Relaxed structures from a DFT study of HfCp2Cl2 adsorbed on Co(0001), with a full layer of H in fcc hollows

They can include metastable forms and reference structures, such as a clean host or a free molecule. Learned potentials proposed many of the starting structures, and made any amorphous part.

A slab (C10Cl2Co64H26Hf, net moment 115.7 μB), relaxed in r2SCAN+rVV10 with the first 32 atoms held:
103
Lattice="9.8533 0 0 -4.9267 8.5332 0 0 0 28" pbc="T T F"
Co 0 1.422 5
Co 2.463 1.422 5
Co 4.927 1.422 5
Co 7.39 1.422 5
Co -1.232 3.555 5
Co 1.232 3.555 5
Co 3.695 3.555 5
Co 6.158 3.555 5
Co -2.463 5.689 5
Co 0 5.689 5
Co 2.463 5.689 5
Co 4.927 5.689 5
Co -3.695 7.822 5
Co -1.232 7.822 5
Co 1.232 7.822 5
Co 3.695 7.822 5
Co 1.232 0.711 7.001
Co 3.695 0.711 7.001
Co 6.158 0.711 7.001
Co 8.622 0.711 7.001
Co 0 2.844 7.001
Co 2.463 2.844 7.001
Co 4.927 2.844 7.001
Co 7.39 2.844 7.001
Co -1.232 4.978 7.001
Co 1.232 4.978 7.001
Co 3.695 4.978 7.001
Co 6.158 4.978 7.001
Co -2.463 7.111 7.001
Co 0 7.111 7.001
Co 2.463 7.111 7.001
Co 4.927 7.111 7.001
Co -0.03 1.44 9.055
Co 2.434 1.439 9.051
Co 4.899 1.439 9.054
Co 7.362 1.439 9.054
Co -1.26 3.574 9.055
Co 1.202 3.573 9.053
Co 3.666 3.572 9.053
Co 6.13 3.573 9.054
Co -2.492 5.705 9.056
Co -0.03 5.706 9.055
Co 2.434 5.706 9.053
Co 4.898 5.707 9.053
Co -3.723 7.839 9.055
Co -1.261 7.839 9.054
Co 1.202 7.838 9.055
Co 3.666 7.839 9.055
Co 1.2 0.728 11.03
Co 3.669 0.73 11.031
Co 6.134 0.722 11.031
Co 8.593 0.728 11.044
Co -0.031 2.86 11.036
Co 2.438 2.858 11.034
Co 4.894 2.86 11.032
Co 7.37 2.863 11.033
Co -1.264 4.996 11.039
Co 1.203 4.997 11.031
Co 3.668 4.996 11.026
Co 6.133 4.997 11.039
Co -2.491 7.123 11.036
Co -0.028 7.128 11.041
Co 2.433 7.129 11.037
Co 4.903 7.128 11.038
H 2.437 0.014 11.945
H 6.145 2.142 11.934
H 2.443 4.276 11.946
H 4.902 4.293 11.949
H 4.902 0.02 11.959
H 7.367 0.015 11.969
H 9.829 0.013 11.967
H 3.656 2.14 11.964
H 8.6 2.147 11.972
H 1.208 2.156 11.953
H -0.027 4.279 11.957
H 7.359 4.279 11.967
H -1.255 6.417 11.971
H 1.208 6.413 11.968
H 3.67 6.417 11.952
H 6.134 6.415 11.97
H 3.62 5.063 13.995
H 3.783 0.376 14.054
H 1.306 1.401 14.157
H 1.205 3.91 14.16
Cl 5.35 2.791 14.695
C 3.193 0.52 14.945
C 3.051 4.909 14.899
C 1.9 1.085 15.001
C 1.793 4.275 14.989
Hf 3.397 2.736 16.115
C 3.474 5.243 16.204
C 3.61 0.238 16.264
C 1.506 1.128 16.367
C 1.423 4.242 16.361
H 4.42 5.688 16.47
H -0.354 8.38 16.555
H 0.556 1.475 16.741
H 0.499 3.852 16.758
C 2.559 0.599 17.14
C 2.457 4.846 17.105
H 2.581 0.524 18.215
Cl 4.563 2.785 18.208
H 2.491 4.946 18.178

A slab (C10Cl2Co64H26Hf, net moment 115.7 μB), relaxed in r2SCAN+rVV10 with the first 32 atoms held:
103
Lattice="9.8533 0 0 -4.9267 8.5332 0 0 0 28" pbc="T T F"
Co 0 1.422 5
Co 2.463 1.422 5
Co 4.927 1.422 5
Co 7.39 1.422 5
Co -1.232 3.555 5
Co 1.232 3.555 5
Co 3.695 3.555 5
Co 6.158 3.555 5
Co -2.463 5.689 5
Co 0 5.689 5
Co 2.463 5.689 5
Co 4.927 5.689 5
Co -3.695 7.822 5
Co -1.232 7.822 5
Co 1.232 7.822 5
Co 3.695 7.822 5
Co 1.232 0.711 7.001
Co 3.695 0.711 7.001
Co 6.158 0.711 7.001
Co 8.622 0.711 7.001
Co 0 2.844 7.001
Co 2.463 2.844 7.001
Co 4.927 2.844 7.001
Co 7.39 2.844 7.001
Co -1.232 4.978 7.001
Co 1.232 4.978 7.001
Co 3.695 4.978 7.001
Co 6.158 4.978 7.001
Co -2.463 7.111 7.001
Co 0 7.111 7.001
Co 2.463 7.111 7.001
Co 4.927 7.111 7.001
Co 3.67 7.836 9.05
Co -0.023 1.437 9.052
Co 2.44 1.437 9.053
Co 4.904 1.438 9.054
Co 7.366 1.437 9.051
Co -1.255 3.57 9.053
Co 1.209 3.571 9.053
Co 3.671 3.569 9.055
Co 6.133 3.57 9.054
Co -2.487 5.702 9.053
Co -0.024 5.703 9.055
Co 2.44 5.703 9.054
Co 4.903 5.702 9.052
Co -3.718 7.836 9.052
Co -1.254 7.837 9.053
Co 1.207 7.837 9.054
Co 1.202 0.725 11.032
Co 3.68 0.728 11.033
Co 6.133 0.723 11.037
Co 8.601 0.72 11.032
Co -0.02 2.861 11.028
Co 2.442 2.86 11.04
Co 4.899 2.861 11.04
Co 7.365 2.862 11.029
Co -1.257 4.992 11.039
Co 1.211 4.991 11.039
Co 3.672 4.986 11.034
Co 6.135 4.991 11.039
Co -2.482 7.119 11.027
Co -0.025 7.126 11.044
Co 2.436 7.127 11.03
Co 4.904 7.128 11.027
H 2.454 0.006 11.929
H 8.606 2.142 11.938
H 3.671 6.41 11.94
H 4.91 0.011 11.973
H 7.371 0.017 11.958
H 9.82 0.005 11.963
H 3.669 2.143 11.969
H 6.136 2.142 11.955
H 1.212 2.155 11.953
H -0.021 4.279 11.959
H 2.444 4.279 11.97
H 4.908 4.284 11.971
H 7.37 4.279 11.968
H -1.25 6.412 11.97
H 1.212 6.41 11.966
H 6.14 6.417 11.951
H 7.455 1.377 13.992
H 4.973 6.545 13.96
H -0.068 2.702 14.087
H 2.451 7.406 14.271
Cl 1.641 0.422 14.716
C 7.936 1.757 14.882
C -0.705 2.48 14.928
C 4.442 6.629 14.895
C 3.125 7.106 15.06
Hf 9.527 0.287 16.11
C 7.44 1.655 16.209
C 4.972 6.339 16.172
C -0.43 2.795 16.275
H 5.977 6.003 16.379
H 6.512 1.191 16.504
C 2.832 7.095 16.452
H 0.453 3.294 16.643
H 1.895 7.376 16.907
C 8.359 2.295 17.066
C 3.969 6.606 17.13
H 8.287 2.36 18.14
Cl 0.805 0.43 18.218
H 4.073 6.504 18.198

A slab (C10Cl2Co64H26Hf, net moment 115.7 μB), relaxed in r2SCAN+rVV10 with the first 32 atoms held:
103
Lattice="9.8533 0 0 -4.9267 8.5332 0 0 0 28" pbc="T T F"
Co 0 1.422 5
Co 2.463 1.422 5
Co 4.927 1.422 5
Co 7.39 1.422 5
Co -1.232 3.555 5
Co 1.232 3.555 5
Co 3.695 3.555 5
Co 6.158 3.555 5
Co -2.463 5.689 5
Co 0 5.689 5
Co 2.463 5.689 5
Co 4.927 5.689 5
Co -3.695 7.822 5
Co -1.232 7.822 5
Co 1.232 7.822 5
Co 3.695 7.822 5
Co 1.232 0.711 7.001
Co 3.695 0.711 7.001
Co 6.158 0.711 7.001
Co 8.622 0.711 7.001
Co 0 2.844 7.001
Co 2.463 2.844 7.001
Co 4.927 2.844 7.001
Co 7.39 2.844 7.001
Co -1.232 4.978 7.001
Co 1.232 4.978 7.001
Co 3.695 4.978 7.001
Co 6.158 4.978 7.001
Co -2.463 7.111 7.001
Co 0 7.111 7.001
Co 2.463 7.111 7.001
Co 4.927 7.111 7.001
Co -0.024 1.436 9.053
Co 2.441 1.436 9.054
Co 4.904 1.435 9.054
Co 7.366 1.436 9.055
Co -1.256 3.567 9.054
Co 1.207 3.568 9.055
Co 3.671 3.569 9.054
Co 6.136 3.569 9.054
Co -2.487 5.702 9.052
Co -0.023 5.701 9.052
Co 2.44 5.702 9.055
Co 4.903 5.7 9.055
Co -3.719 7.835 9.051
Co -1.255 7.835 9.052
Co 1.21 7.835 9.052
Co 3.672 7.836 9.054
Co 1.21 0.727 11.031
Co 3.672 0.721 11.03
Co 6.14 0.724 11.038
Co 8.594 0.725 11.034
Co -0.021 2.856 11.042
Co 2.435 2.86 11.035
Co 4.91 2.861 11.035
Co 7.365 2.852 11.039
Co -1.252 4.99 11.029
Co 1.21 4.987 11.036
Co 3.673 4.989 11.043
Co 6.133 4.99 11.038
Co -2.487 7.124 11.034
Co -0.02 7.122 11.026
Co 2.444 7.127 11.038
Co 4.905 7.118 11.031
H 4.92 0.001 11.946
H 9.832 0.008 11.942
H 3.676 2.159 11.937
H -1.25 6.421 11.948
H 1.215 6.411 11.95
H 2.43 0.002 11.953
H 7.372 0.009 11.97
H 1.215 2.14 11.969
H 6.133 2.138 11.969
H 8.604 2.144 11.967
H -0.021 4.279 11.965
H 2.445 4.276 11.969
H 4.91 4.28 11.972
H 7.367 4.276 11.953
H 3.674 6.412 11.965
H 6.146 6.409 11.962
H 1.071 0.706 13.98
H -2.056 5.479 14.045
H 0.211 6.914 14.063
H 5.57 6.615 14.335
Cl 3.954 0.982 14.685
C 0.911 0.211 14.925
C -1.475 5.741 14.916
C -0.265 6.472 14.923
C -4.216 7.361 15.114
Hf -1.991 7.86 16.119
C 0.927 0.834 16.195
C -1.768 5.376 16.258
C 0.172 6.59 16.259
H 1.109 1.88 16.384
C 5.513 7.127 16.511
H -2.609 4.784 16.583
H 1.036 7.14 16.598
H 5.325 6.176 16.983
C -0.751 5.9 17.082
C -4.221 8.37 17.171
Cl 3.631 0.286 18.203
H -0.703 5.826 18.157
H -4.242 8.524 18.237

A slab (C10Cl2Co64H26Hf, net moment 98.7 μB), relaxed in rev-vdW-DF2 with the first 32 atoms held:
103
Lattice="9.8918 0 0 -4.9459 8.5665 0 0 0 28.1092" pbc="T T F"
Co 0 1.428 5.019
Co 2.473 1.428 5.019
Co 4.946 1.428 5.019
Co 7.419 1.428 5.019
Co -1.237 3.569 5.019
Co 1.237 3.569 5.019
Co 3.709 3.569 5.019
Co 6.182 3.569 5.019
Co -2.473 5.711 5.019
Co 0 5.711 5.019
Co 2.473 5.711 5.019
Co 4.946 5.711 5.019
Co -3.709 7.853 5.019
Co -1.237 7.853 5.019
Co 1.237 7.853 5.019
Co 3.709 7.853 5.019
Co 1.237 0.714 7.028
Co 3.709 0.714 7.028
Co 6.182 0.714 7.028
Co 8.656 0.714 7.028
Co 0 2.855 7.028
Co 2.473 2.855 7.028
Co 4.946 2.855 7.028
Co 7.419 2.855 7.028
Co -1.237 4.997 7.028
Co 1.237 4.997 7.028
Co 3.709 4.997 7.028
Co 6.182 4.997 7.028
Co -2.473 7.139 7.028
Co 0 7.139 7.028
Co 2.473 7.139 7.028
Co 4.946 7.139 7.028
Co -0.002 1.429 9.048
Co 2.472 1.428 9.046
Co 4.945 1.428 9.048
Co 7.418 1.428 9.049
Co -1.237 3.571 9.048
Co 1.235 3.57 9.047
Co 3.709 3.57 9.047
Co 6.182 3.57 9.05
Co -2.474 5.711 9.049
Co -0.002 5.712 9.049
Co 2.471 5.712 9.047
Co 4.945 5.712 9.048
Co -3.711 7.853 9.048
Co -1.237 7.852 9.048
Co 1.235 7.852 9.048
Co 3.708 7.853 9.05
Co 1.234 0.714 11.025
Co 3.708 0.716 11.025
Co 6.183 0.714 11.028
Co 8.653 0.715 11.034
Co -0.004 2.857 11.03
Co 2.474 2.854 11.025
Co 4.944 2.856 11.031
Co 7.419 2.856 11.029
Co -1.241 4.998 11.034
Co 1.233 4.999 11.027
Co 3.71 4.998 11.025
Co 6.181 4.999 11.032
Co -2.474 7.137 11.029
Co -0.001 7.139 11.032
Co 2.47 7.14 11.032
Co 4.946 7.139 11.032
H 2.469 0.002 11.943
H 4.941 0.007 11.948
H 1.233 2.148 11.944
H 6.187 2.138 11.945
H 2.47 4.281 11.938
H 4.941 4.295 11.949
H 7.414 0.003 11.957
H 9.889 0.002 11.954
H 3.694 2.138 11.953
H 8.652 2.145 11.958
H -0.005 4.284 11.953
H 7.41 4.283 11.957
H -1.241 6.429 11.957
H 1.232 6.426 11.957
H 3.705 6.426 11.95
H 6.179 6.428 11.958
H 3.526 4.908 13.988
H 3.948 0.206 14.138
H 1.461 1.249 14.084
H 1.117 3.743 14.318
Cl 5.387 2.699 14.732
C 3.011 4.763 14.933
C 3.304 0.366 14.998
C 2.007 0.94 14.972
C 1.758 4.127 15.109
Hf 3.437 2.605 16.165
C 3.51 5.125 16.211
C 3.643 0.097 16.346
C 1.529 0.994 16.315
H 4.474 5.586 16.412
C 1.471 4.112 16.508
H 0.551 1.348 16.63
H -0.354 8.269 16.7
H 0.569 3.723 16.972
C 2.539 0.472 17.159
C 2.548 4.74 17.18
H 2.495 0.404 18.242
Cl 4.599 2.623 18.268
H 2.643 4.863 18.254

A slab (C10Cl2Co64H26Hf, net moment 100.5 μB), relaxed in vdW-DF2 with the first 32 atoms held:
103
Lattice="10.2031 0 0 -5.1016 8.8362 0 0 0 28.994" pbc="T T F"
Co 0 1.472 5.178
Co 2.55 1.472 5.178
Co 5.102 1.472 5.178
Co 7.652 1.472 5.178
Co -1.276 3.681 5.178
Co 1.276 3.681 5.178
Co 3.826 3.681 5.178
Co 6.377 3.681 5.178
Co -2.55 5.891 5.178
Co 0 5.891 5.178
Co 2.55 5.891 5.178
Co 5.102 5.891 5.178
Co -3.826 8.1 5.178
Co -1.276 8.1 5.178
Co 1.276 8.1 5.178
Co 3.826 8.1 5.178
Co 1.276 0.736 7.25
Co 3.826 0.736 7.25
Co 6.377 0.736 7.25
Co 8.928 0.736 7.25
Co 0 2.945 7.25
Co 2.55 2.945 7.25
Co 5.102 2.945 7.25
Co 7.652 2.945 7.25
Co -1.276 5.155 7.25
Co 1.276 5.155 7.25
Co 3.826 5.155 7.25
Co 6.377 5.155 7.25
Co -2.55 7.363 7.25
Co 0 7.363 7.25
Co 2.55 7.363 7.25
Co 5.102 7.363 7.25
Co -0.004 1.474 9.332
Co 2.548 1.473 9.329
Co 5.1 1.474 9.332
Co 7.65 1.474 9.334
Co -1.279 3.684 9.333
Co 1.271 3.683 9.33
Co 3.824 3.683 9.33
Co 6.375 3.683 9.334
Co -2.553 5.892 9.334
Co -0.004 5.893 9.334
Co 2.547 5.893 9.331
Co 5.1 5.893 9.332
Co -3.829 8.1 9.332
Co -1.278 8.1 9.332
Co 1.272 8.101 9.334
Co 3.823 8.101 9.334
Co 1.269 0.737 11.372
Co 3.822 0.738 11.372
Co 6.373 0.737 11.38
Co 8.923 0.738 11.383
Co -0.007 2.948 11.379
Co 2.547 2.947 11.371
Co 5.097 2.947 11.377
Co 7.649 2.948 11.38
Co -1.282 5.156 11.383
Co 1.27 5.157 11.375
Co 3.823 5.157 11.371
Co 6.373 5.158 11.38
Co -2.556 7.363 11.38
Co -0.005 7.366 11.383
Co 2.545 7.367 11.38
Co 5.098 7.366 11.381
H 2.541 0.005 12.26
H 5.09 0.008 12.273
H 7.644 0.004 12.276
H 10.197 0.004 12.274
H 1.268 2.216 12.262
H 3.807 2.209 12.263
H 6.375 2.21 12.263
H 8.922 2.214 12.277
H -0.007 4.42 12.272
H 2.546 4.419 12.26
H 5.09 4.431 12.262
H 7.641 4.421 12.275
H -1.284 6.632 12.276
H 1.267 6.629 12.274
H 3.818 6.629 12.267
H 6.368 6.633 12.276
H 3.665 0.576 14.496
H 3.725 5.431 14.522
H 1.229 1.716 14.611
H 1.27 4.33 14.602
Cl 5.416 2.98 15.205
C 3.083 0.738 15.388
C 3.133 5.268 15.407
C 1.808 1.365 15.451
C 1.847 4.662 15.451
Hf 3.405 2.994 16.619
C 3.482 0.406 16.711
C 3.525 5.577 16.738
C 1.406 1.398 16.824
C 1.432 4.621 16.82
H 4.466 6.011 17.037
H -0.684 8.789 16.996
H 0.469 1.775 17.201
H 0.485 4.255 17.184
C 2.437 0.799 17.596
C 2.466 5.192 17.608
H 2.443 0.689 18.668
H 2.464 5.29 18.681
Cl 4.535 2.976 18.782
